Relaxed structures from a DFT study of Ru(C2H5)Cp(CO)2 adsorbed on Ru(0001) precovered with 7.5 H per nm²

They can include metastable forms and reference structures, such as a clean host or a free molecule. Learned potentials proposed many of the starting structures, and made any amorphous part.

A slab (C9H22O2Ru101), relaxed in rev-vdW-DF2 with the first 50 atoms held:
134
Lattice="13.5531 0 0 -6.7765 11.7373 0 0 0 27.5" pbc="T T F"
Ru 0 1.565 6
Ru 2.711 1.565 6
Ru 5.421 1.565 6
Ru 8.132 1.565 6
Ru 10.842 1.565 6
Ru -1.355 3.912 6
Ru 1.355 3.912 6
Ru 4.066 3.912 6
Ru 6.777 3.912 6
Ru 9.487 3.912 6
Ru -2.711 6.26 6
Ru 0 6.26 6
Ru 2.711 6.26 6
Ru 5.421 6.26 6
Ru 8.132 6.26 6
Ru -4.066 8.607 6
Ru -1.355 8.607 6
Ru 1.355 8.607 6
Ru 4.066 8.607 6
Ru 6.776 8.607 6
Ru -5.421 10.955 6
Ru -2.711 10.955 6
Ru 0 10.955 6
Ru 2.711 10.955 6
Ru 5.421 10.955 6
Ru 1.355 0.782 8.138
Ru 4.066 0.782 8.138
Ru 6.777 0.782 8.138
Ru 9.487 0.782 8.138
Ru 12.198 0.782 8.138
Ru 0 3.13 8.138
Ru 2.711 3.13 8.138
Ru 5.421 3.13 8.138
Ru 8.132 3.13 8.138
Ru 10.843 3.13 8.138
Ru -1.355 5.477 8.138
Ru 1.355 5.477 8.138
Ru 4.066 5.477 8.138
Ru 6.777 5.477 8.138
Ru 9.487 5.477 8.138
Ru -2.711 7.825 8.138
Ru 0 7.825 8.138
Ru 2.711 7.825 8.138
Ru 5.421 7.825 8.138
Ru 8.132 7.825 8.138
Ru -4.066 10.172 8.138
Ru -1.355 10.172 8.138
Ru 1.355 10.172 8.138
Ru 4.066 10.172 8.138
Ru 6.777 10.172 8.138
Ru 2.712 6.263 10.245
Ru 2.708 1.542 10.272
Ru 0.022 1.551 10.288
Ru 5.431 1.564 10.252
Ru 8.135 1.561 10.262
Ru 10.85 1.565 10.276
Ru -1.351 3.906 10.279
Ru 1.352 3.921 10.259
Ru 4.068 3.913 10.26
Ru 6.775 3.909 10.267
Ru 9.49 3.913 10.271
Ru -2.708 6.26 10.272
Ru 0.005 6.262 10.27
Ru 5.413 6.263 10.28
Ru 8.137 6.26 10.269
Ru -4.063 8.602 10.254
Ru -1.356 8.611 10.267
Ru 1.355 8.614 10.257
Ru 4.059 8.605 10.256
Ru 6.769 8.607 10.257
Ru 2.71 10.947 10.272
Ru -5.406 10.966 10.275
Ru -2.716 10.961 10.252
Ru -0.01 10.959 10.267
Ru 5.414 10.956 10.258
Ru 6.783 0.78 12.318
Ru 5.452 3.117 12.324
Ru 2.706 3.184 12.326
Ru 1.358 5.5 12.332
Ru 0.008 7.84 12.341
Ru 8.133 7.809 12.338
Ru 6.729 10.148 12.332
Ru -1.369 10.187 12.338
Ru 1.319 10.179 12.344
Ru 4.12 0.798 12.411
Ru 9.463 0.777 12.37
Ru 12.203 0.781 12.358
Ru 0.012 3.124 12.358
Ru 8.115 3.097 12.367
Ru 10.851 3.125 12.397
Ru -1.332 5.483 12.4
Ru 4.048 5.476 12.353
Ru 6.777 5.455 12.392
Ru 9.495 5.472 12.396
Ru -2.709 7.85 12.36
Ru 2.683 7.814 12.363
Ru 5.426 7.83 12.354
Ru -4.047 10.131 12.411
Ru 4.056 10.179 12.36
Ru 1.374 0.778 12.496
H -1.313 2.321 13.432
H 9.438 2.317 13.436
H -2.705 4.701 13.436
H 0.05 4.703 13.431
H 5.4 4.668 13.415
H 8.121 4.673 13.424
H 4.024 7.042 13.411
H -4.065 7.088 13.424
H -1.34 7.091 13.424
H 6.769 7.075 13.419
H 2.678 9.377 13.405
H 4.079 11.697 13.427
C 2.92 1.698 13.936
C -5.375 10.656 13.946
O 2.925 2.856 14.427
O 7.168 10.094 14.434
H -1.352 9.721 14.678
Ru -3.861 11.642 14.789
H 0.526 1.232 15.026
H 5.846 0.581 15.319
C -1.976 10.334 15.338
C -1.725 11.689 15.714
C 1.135 0.801 15.831
H -3.553 8.874 15.99
C -3.108 9.863 16.074
H -6.172 11.656 16.209
H 1.976 2.683 16.557
C 4.067 0.333 16.665
C 1.37 1.837 16.909
C -3.563 10.928 16.893
H 3.998 1.3 17.152
H 0.39 2.249 17.209
H -4.393 10.88 17.592
H 1.829 1.427 17.821

A slab (C9H22O2Ru101), relaxed in rev-vdW-DF2 with the first 50 atoms held:
134
Lattice="13.5531 0 0 -6.7765 11.7373 0 0 0 27.5" pbc="T T F"
Ru 0 1.565 6
Ru 2.711 1.565 6
Ru 5.421 1.565 6
Ru 8.132 1.565 6
Ru 10.842 1.565 6
Ru -1.355 3.912 6
Ru 1.355 3.912 6
Ru 4.066 3.912 6
Ru 6.777 3.912 6
Ru 9.487 3.912 6
Ru -2.711 6.26 6
Ru 0 6.26 6
Ru 2.711 6.26 6
Ru 5.421 6.26 6
Ru 8.132 6.26 6
Ru -4.066 8.607 6
Ru -1.355 8.607 6
Ru 1.355 8.607 6
Ru 4.066 8.607 6
Ru 6.776 8.607 6
Ru -5.421 10.955 6
Ru -2.711 10.955 6
Ru 0 10.955 6
Ru 2.711 10.955 6
Ru 5.421 10.955 6
Ru 1.355 0.782 8.138
Ru 4.066 0.782 8.138
Ru 6.777 0.782 8.138
Ru 9.487 0.782 8.138
Ru 12.198 0.782 8.138
Ru 0 3.13 8.138
Ru 2.711 3.13 8.138
Ru 5.421 3.13 8.138
Ru 8.132 3.13 8.138
Ru 10.843 3.13 8.138
Ru -1.355 5.477 8.138
Ru 1.355 5.477 8.138
Ru 4.066 5.477 8.138
Ru 6.777 5.477 8.138
Ru 9.487 5.477 8.138
Ru -2.711 7.825 8.138
Ru 0 7.825 8.138
Ru 2.711 7.825 8.138
Ru 5.421 7.825 8.138
Ru 8.132 7.825 8.138
Ru -4.066 10.172 8.138
Ru -1.355 10.172 8.138
Ru 1.355 10.172 8.138
Ru 4.066 10.172 8.138
Ru 6.777 10.172 8.138
Ru 2.713 6.263 10.245
Ru 2.708 1.543 10.273
Ru 0.023 1.551 10.288
Ru 5.432 1.564 10.251
Ru 8.135 1.561 10.261
Ru 10.85 1.565 10.276
Ru -1.351 3.906 10.279
Ru 1.352 3.92 10.259
Ru 4.067 3.913 10.26
Ru 6.775 3.91 10.267
Ru 9.49 3.913 10.271
Ru -2.708 6.26 10.272
Ru 0.005 6.262 10.27
Ru 5.413 6.263 10.28
Ru 8.137 6.26 10.269
Ru -4.063 8.602 10.254
Ru -1.356 8.611 10.267
Ru 1.355 8.614 10.257
Ru 4.059 8.604 10.256
Ru 6.769 8.606 10.257
Ru 2.71 10.947 10.272
Ru -5.406 10.966 10.276
Ru -2.716 10.961 10.252
Ru -0.01 10.959 10.267
Ru 5.414 10.956 10.258
Ru 6.783 0.781 12.318
Ru 5.453 3.118 12.323
Ru 2.705 3.183 12.329
Ru 1.358 5.499 12.332
Ru 0.009 7.839 12.341
Ru 8.133 7.81 12.338
Ru 6.729 10.148 12.331
Ru -1.371 10.188 12.34
Ru 1.321 10.179 12.343
Ru 4.122 0.801 12.409
Ru 9.464 0.777 12.37
Ru 12.203 0.781 12.357
Ru 0.012 3.122 12.359
Ru 8.115 3.097 12.368
Ru 10.851 3.125 12.397
Ru -1.331 5.483 12.4
Ru 4.048 5.476 12.353
Ru 6.777 5.455 12.392
Ru 9.495 5.472 12.396
Ru -2.709 7.848 12.359
Ru 2.683 7.814 12.363
Ru 5.427 7.83 12.354
Ru -4.045 10.131 12.408
Ru 4.056 10.179 12.359
Ru 1.374 0.777 12.497
H -1.312 2.32 13.433
H 9.438 2.317 13.436
H -2.705 4.7 13.436
H 0.05 4.702 13.431
H 5.401 4.668 13.415
H 8.121 4.673 13.424
H 4.024 7.042 13.411
H -4.066 7.089 13.424
H -1.339 7.09 13.424
H 6.77 7.077 13.419
H 2.678 9.377 13.405
H 4.079 11.697 13.427
C 2.945 1.701 13.945
C -5.378 10.683 13.935
O 2.939 2.859 14.433
O 7.169 10.118 14.431
H -1.301 9.738 14.631
Ru -3.844 11.641 14.783
H 0.567 1.265 15.047
H 5.857 0.586 15.342
C -1.944 10.329 15.295
C -1.708 11.673 15.714
C 1.17 0.808 15.843
H -3.508 8.834 15.894
C -3.074 9.824 16.011
H -6.151 11.666 16.206
H 2.048 2.659 16.607
C 4.078 0.277 16.672
C 1.422 1.821 16.941
C -3.544 10.858 16.861
H 4.001 1.226 17.192
H 0.449 2.248 17.243
H -4.377 10.781 17.554
H 1.867 1.382 17.847

A slab (C9H22O2Ru101), relaxed in rev-vdW-DF2 with the first 50 atoms held:
134
Lattice="13.5531 0 0 -6.7765 11.7373 0 0 0 27.5" pbc="T T F"
Ru 0 1.565 6
Ru 2.711 1.565 6
Ru 5.421 1.565 6
Ru 8.132 1.565 6
Ru 10.842 1.565 6
Ru -1.355 3.912 6
Ru 1.355 3.912 6
Ru 4.066 3.912 6
Ru 6.777 3.912 6
Ru 9.487 3.912 6
Ru -2.711 6.26 6
Ru 0 6.26 6
Ru 2.711 6.26 6
Ru 5.421 6.26 6
Ru 8.132 6.26 6
Ru -4.066 8.607 6
Ru -1.355 8.607 6
Ru 1.355 8.607 6
Ru 4.066 8.607 6
Ru 6.776 8.607 6
Ru -5.421 10.955 6
Ru -2.711 10.955 6
Ru 0 10.955 6
Ru 2.711 10.955 6
Ru 5.421 10.955 6
Ru 1.355 0.782 8.138
Ru 4.066 0.782 8.138
Ru 6.777 0.782 8.138
Ru 9.487 0.782 8.138
Ru 12.198 0.782 8.138
Ru 0 3.13 8.138
Ru 2.711 3.13 8.138
Ru 5.421 3.13 8.138
Ru 8.132 3.13 8.138
Ru 10.843 3.13 8.138
Ru -1.355 5.477 8.138
Ru 1.355 5.477 8.138
Ru 4.066 5.477 8.138
Ru 6.777 5.477 8.138
Ru 9.487 5.477 8.138
Ru -2.711 7.825 8.138
Ru 0 7.825 8.138
Ru 2.711 7.825 8.138
Ru 5.421 7.825 8.138
Ru 8.132 7.825 8.138
Ru -4.066 10.172 8.138
Ru -1.355 10.172 8.138
Ru 1.355 10.172 8.138
Ru 4.066 10.172 8.138
Ru 6.777 10.172 8.138
Ru 2.704 1.546 10.272
Ru 0.018 1.556 10.279
Ru 5.422 1.565 10.262
Ru 8.137 1.566 10.26
Ru 10.849 1.564 10.269
Ru -1.351 3.911 10.274
Ru 1.353 3.914 10.258
Ru 4.063 3.913 10.266
Ru 6.772 3.911 10.26
Ru 9.484 3.913 10.265
Ru -2.709 6.262 10.275
Ru 0.005 6.258 10.271
Ru 2.714 6.26 10.251
Ru 5.419 6.26 10.272
Ru 8.133 6.262 10.264
Ru -4.07 8.609 10.263
Ru -1.359 8.611 10.264
Ru 1.358 8.607 10.27
Ru 4.068 8.601 10.251
Ru 6.764 8.604 10.255
Ru 2.711 10.949 10.27
Ru -5.404 10.969 10.274
Ru -2.722 10.957 10.256
Ru -0.009 10.956 10.275
Ru 5.413 10.957 10.253
Ru 12.193 0.785 12.349
Ru 2.718 3.185 12.341
Ru 5.461 3.155 12.311
Ru 8.095 3.153 12.347
Ru 4.096 5.489 12.319
Ru 6.771 5.469 12.323
Ru 5.42 7.789 12.319
Ru 8.115 7.792 12.322
Ru 6.722 10.131 12.319
Ru 6.785 0.815 12.361
Ru 9.469 0.79 12.395
Ru 0 3.127 12.354
Ru 10.828 3.143 12.395
Ru -1.355 5.478 12.397
Ru 1.368 5.483 12.353
Ru 9.453 5.473 12.369
Ru -0.02 7.834 12.39
Ru 2.742 7.805 12.366
Ru -2.729 7.852 12.366
Ru -4.057 10.134 12.429
Ru -1.387 10.17 12.362
Ru 1.35 10.174 12.393
Ru 4.067 10.16 12.351
Ru 1.357 0.781 12.477
Ru 4.084 0.815 12.461
H 8.126 0.027 13.437
H 5.467 0.061 13.391
H -1.333 2.331 13.417
H 9.463 2.367 13.421
H 0.051 4.671 13.425
H 10.818 4.689 13.433
H 1.396 7.022 13.415
H -1.368 7.061 13.433
H 9.431 7.061 13.432
H -0.009 9.381 13.426
H 2.75 9.363 13.42
H 4.104 11.712 13.416
C -5.462 10.736 13.9
C 3.008 1.756 14.011
O 7.109 10.129 14.416
O 3.026 2.927 14.457
H 0.491 1.508 14.846
Ru -4.005 11.72 14.849
H -1.85 9.499 14.962
C -2.409 10.18 15.601
H 5.665 0.276 15.656
C 0.973 1.025 15.707
H 0.33 0.192 16.02
C -2.012 11.499 15.984
H -4.227 8.97 16.117
C -3.652 9.885 16.237
H 1.89 2.837 16.507
C 3.761 0.294 16.839
C 1.187 2.047 16.803
H 0.219 2.541 17.005
C -4.032 11.02 16.996
H 3.776 1.272 17.308
H -4.927 11.101 17.605
H 1.522 1.612 17.756

A slab (C9H22O2Ru101), relaxed in rev-vdW-DF2 with the first 50 atoms held:
134
Lattice="13.5531 0 0 -6.7765 11.7373 0 0 0 27.5" pbc="T T F"
Ru 0 1.565 6
Ru 2.711 1.565 6
Ru 5.421 1.565 6
Ru 8.132 1.565 6
Ru 10.842 1.565 6
Ru -1.355 3.912 6
Ru 1.355 3.912 6
Ru 4.066 3.912 6
Ru 6.777 3.912 6
Ru 9.487 3.912 6
Ru -2.711 6.26 6
Ru 0 6.26 6
Ru 2.711 6.26 6
Ru 5.421 6.26 6
Ru 8.132 6.26 6
Ru -4.066 8.607 6
Ru -1.355 8.607 6
Ru 1.355 8.607 6
Ru 4.066 8.607 6
Ru 6.776 8.607 6
Ru -5.421 10.955 6
Ru -2.711 10.955 6
Ru 0 10.955 6
Ru 2.711 10.955 6
Ru 5.421 10.955 6
Ru 1.355 0.782 8.138
Ru 4.066 0.782 8.138
Ru 6.777 0.782 8.138
Ru 9.487 0.782 8.138
Ru 12.198 0.782 8.138
Ru 0 3.13 8.138
Ru 2.711 3.13 8.138
Ru 5.421 3.13 8.138
Ru 8.132 3.13 8.138
Ru 10.843 3.13 8.138
Ru -1.355 5.477 8.138
Ru 1.355 5.477 8.138
Ru 4.066 5.477 8.138
Ru 6.777 5.477 8.138
Ru 9.487 5.477 8.138
Ru -2.711 7.825 8.138
Ru 0 7.825 8.138
Ru 2.711 7.825 8.138
Ru 5.421 7.825 8.138
Ru 8.132 7.825 8.138
Ru -4.066 10.172 8.138
Ru -1.355 10.172 8.138
Ru 1.355 10.172 8.138
Ru 4.066 10.172 8.138
Ru 6.777 10.172 8.138
Ru 5.431 1.563 10.247
Ru 4.069 3.912 10.25
Ru -0.006 10.949 10.248
Ru -0.001 1.565 10.264
Ru 2.717 1.562 10.273
Ru 8.136 1.57 10.259
Ru 10.84 1.566 10.274
Ru -1.339 3.907 10.256
Ru 1.358 3.904 10.263
Ru 6.775 3.906 10.277
Ru 9.484 3.907 10.26
Ru -2.713 6.253 10.267
Ru -0.001 6.258 10.27
Ru 2.714 6.258 10.268
Ru 5.426 6.262 10.267
Ru 8.134 6.253 10.273
Ru -4.066 8.609 10.269
Ru -1.357 8.606 10.272
Ru 1.359 8.605 10.271
Ru 4.068 8.606 10.27
Ru 6.778 8.609 10.27
Ru -5.421 10.953 10.268
Ru -2.713 10.96 10.285
Ru 2.714 10.961 10.264
Ru 5.427 10.955 10.264
Ru 12.204 0.785 12.336
Ru 0.023 3.139 12.319
Ru 10.903 3.149 12.337
Ru 2.675 3.168 12.311
Ru 5.391 3.153 12.343
Ru 1.363 5.444 12.342
Ru 4.068 5.447 12.338
Ru -1.335 5.458 12.331
Ru 6.776 5.472 12.341
Ru 9.476 5.479 12.332
Ru 1.358 10.173 12.349
Ru 6.831 0.74 12.406
Ru 1.348 0.82 12.368
Ru 4.072 0.81 12.372
Ru 9.485 0.757 12.362
Ru -2.703 7.797 12.393
Ru 0.004 7.797 12.398
Ru 2.716 7.793 12.395
Ru 5.422 7.792 12.4
Ru 8.134 7.801 12.398
Ru -4.053 10.182 12.398
Ru -1.348 10.17 12.357
Ru 4.063 10.197 12.358
Ru 6.756 10.182 12.399
Ru 8.132 3.132 12.452
H -0.013 0.047 13.434
H 2.713 0.035 13.415
H -1.346 7.011 13.438
H 1.355 7.013 13.434
H 4.062 7.003 13.437
H 6.776 7.028 13.447
H 9.494 7.022 13.443
H -2.704 9.41 13.425
H -0.003 9.401 13.411
H 2.719 9.424 13.408
H 5.406 9.4 13.421
H 8.128 9.386 13.413
C 6.112 1.685 13.974
C 9.319 2.897 14.049
O 4.931 1.94 14.327
O 10.409 3.308 14.477
Ru 7.939 1.668 14.843
H 6.598 4.061 14.788
H 1.1 10.398 15.076
H 3.555 11.544 15.139
C 7.075 3.562 15.645
H 8.754 4.956 15.615
C 1.378 11.279 15.649
C 9.449 0.152 15.675
H 6.272 3.22 16.313
C 8.033 4.521 16.322
C 7.291 0.275 16.521
C 9.376 1.279 16.552
H 6.241 0.063 16.709
H 7.456 5.362 16.748
H 10.188 1.969 16.77
C 8.051 1.341 17.08
H 8.609 4.074 17.146
H 7.684 2.081 17.785

A slab (C9H22O2Ru101), relaxed in rev-vdW-DF2 with the first 50 atoms held:
134
Lattice="13.5531 0 0 -6.7765 11.7373 0 0 0 27.5" pbc="T T F"
Ru 0 1.565 6
Ru 2.711 1.565 6
Ru 5.421 1.565 6
Ru 8.132 1.565 6
Ru 10.842 1.565 6
Ru -1.355 3.912 6
Ru 1.355 3.912 6
Ru 4.066 3.912 6
Ru 6.777 3.912 6
Ru 9.487 3.912 6
Ru -2.711 6.26 6
Ru 0 6.26 6
Ru 2.711 6.26 6
Ru 5.421 6.26 6
Ru 8.132 6.26 6
Ru -4.066 8.607 6
Ru -1.355 8.607 6
Ru 1.355 8.607 6
Ru 4.066 8.607 6
Ru 6.776 8.607 6
Ru -5.421 10.955 6
Ru -2.711 10.955 6
Ru 0 10.955 6
Ru 2.711 10.955 6
Ru 5.421 10.955 6
Ru 1.355 0.782 8.138
Ru 4.066 0.782 8.138
Ru 6.777 0.782 8.138
Ru 9.487 0.782 8.138
Ru 12.198 0.782 8.138
Ru 0 3.13 8.138
Ru 2.711 3.13 8.138
Ru 5.421 3.13 8.138
Ru 8.132 3.13 8.138
Ru 10.843 3.13 8.138
Ru -1.355 5.477 8.138
Ru 1.355 5.477 8.138
Ru 4.066 5.477 8.138
Ru 6.777 5.477 8.138
Ru 9.487 5.477 8.138
Ru -2.711 7.825 8.138
Ru 0 7.825 8.138
Ru 2.711 7.825 8.138
Ru 5.421 7.825 8.138
Ru 8.132 7.825 8.138
Ru -4.066 10.172 8.138
Ru -1.355 10.172 8.138
Ru 1.355 10.172 8.138
Ru 4.066 10.172 8.138
Ru 6.777 10.172 8.138
Ru 10.843 1.562 10.245
Ru 0 1.563 10.271
Ru 2.716 1.561 10.255
Ru 5.415 1.562 10.26
Ru 8.132 1.564 10.263
Ru -1.352 3.913 10.262
Ru 1.36 3.91 10.271
Ru 4.067 3.912 10.276
Ru 6.776 3.914 10.267
Ru 9.488 3.911 10.263
Ru -2.71 6.259 10.275
Ru 0.001 6.263 10.269
Ru 2.71 6.257 10.267
Ru 5.424 6.261 10.266
Ru 8.137 6.262 10.255
Ru -4.07 8.608 10.274
Ru -1.356 8.605 10.267
Ru 1.36 8.604 10.267
Ru 4.071 8.61 10.271
Ru 6.775 8.604 10.259
Ru -5.418 10.952 10.278
Ru -2.707 10.956 10.26
Ru -0.001 10.954 10.265
Ru 2.712 10.953 10.275
Ru 5.425 10.96 10.26
Ru 4.052 0.774 12.349
Ru 0.014 3.142 12.331
Ru 2.69 3.113 12.345
Ru 8.13 3.144 12.326
Ru 6.786 5.473 12.345
Ru 5.42 7.82 12.331
Ru -1.364 10.159 12.328
Ru 1.372 0.806 12.351
Ru 6.786 0.784 12.367
Ru 9.484 0.798 12.366
Ru 12.198 0.788 12.362
Ru 5.44 3.119 12.373
Ru 10.841 3.13 12.362
Ru -1.33 5.442 12.371
Ru 1.349 5.455 12.376
Ru 4.088 5.489 12.371
Ru 9.458 5.452 12.368
Ru -0.013 7.84 12.372
Ru 2.734 7.828 12.372
Ru 8.117 7.816 12.37
Ru -2.702 7.853 12.373
Ru -4.022 10.187 12.352
Ru 1.342 10.179 12.367
Ru 4.089 10.152 12.352
Ru 6.766 10.158 12.363
H 8.117 0.009 13.45
H 5.411 1.545 13.436
H 10.834 1.568 13.441
H 2.698 4.684 13.417
H 5.445 4.709 13.437
H 10.84 4.654 13.432
H 1.361 7.042 13.404
H 9.445 7.033 13.412
H -1.342 7.06 13.422
H 2.714 9.371 13.418
H 8.114 9.387 13.411
H 6.737 11.714 13.398
O 1.704 0.889 15.419
H -0.909 3.989 15.387
H 10.259 2.752 15.552
O 4.531 10.606 15.58
C 0.675 1.023 15.949
C 5.056 11.536 16.039
C -1.322 3.519 16.277
C 10.974 2.868 16.364
Ru 12.605 1.312 16.797
H 6.526 9.796 17.507
H -5.451 10.605 17.46
C -0.694 3.448 17.57
C 10.81 2.39 17.711
H 0.272 3.869 17.835
H 9.942 1.866 18.103
C 7.195 10.466 18.067
C 13.305 0.051 18.414
C -1.584 2.766 18.447
H 0.446 0.689 18.983
H 7.497 9.931 18.985
H 5.638 11.615 19.038
H -1.392 2.534 19.492
